Relaxed structures: Fm-3m ZrC(100) on Pm-3m Po(100)

1 cell of ZrC(100) on 1 of Po(100), with [01-1] along [010]; the film is strained by −0.4% and −0.4% in the plane and +0.3% along its normal. The learned potential PET-MAD placed the film on the substrate, for up to three pairs of terminations. DFT then relaxed up to 6 Å on each side of the interface, with the rest of the substrate held and the rest of the film rigid, and the same atoms of each slab alone.

The interface (5 C, 4 Po and 5 Zr atoms), relaxed in r2SCAN+rVV10:
14
Lattice="3.3151 0 0 0 3.3151 0 0 0 35.84" pbc="T T F"
Po 3.304 3.278 6.576
Po 0.005 3.299 10.012
Po 0.015 3.283 13.246
Po 0.024 3.248 16.686
C 1.685 1.643 20.018
Zr 0.027 3.304 19.952
Zr 1.685 1.647 22.293
C 0.027 3.303 22.29
C 1.685 1.646 24.653
Zr 0.027 3.304 24.653
Zr 1.683 1.647 26.976
C 0.024 3.302 27.014
C 1.683 1.643 29.35
Zr 0.025 3.303 29.273

The slab of Pm-3m Po(100) alone (4 Po atoms), relaxed in r2SCAN+rVV10:
4
Lattice="3.3151 0 0 0 3.3151 0 0 0 23.04" pbc="T T F"
Po 3.304 3.278 6.561
Po 0.005 3.299 9.997
Po 0.009 3.31 13.302
Po 0.008 3.311 16.584

The strained slab of Fm-3m ZrC(100) alone (5 C and 5 Zr atoms), relaxed in r2SCAN+rVV10:
10
Lattice="3.3151 0 0 0 3.3151 0 0 0 22.4" pbc="T T F"
C 1.687 1.638 6.516
Zr 0.029 3.298 6.568
C 0.029 3.297 8.83
Zr 1.687 1.64 8.854
C 1.687 1.64 11.201
Zr 0.03 3.298 11.201
Zr 1.686 1.641 13.524
C 0.027 3.296 13.562
Zr 0.027 3.297 15.821
C 1.685 1.637 15.898
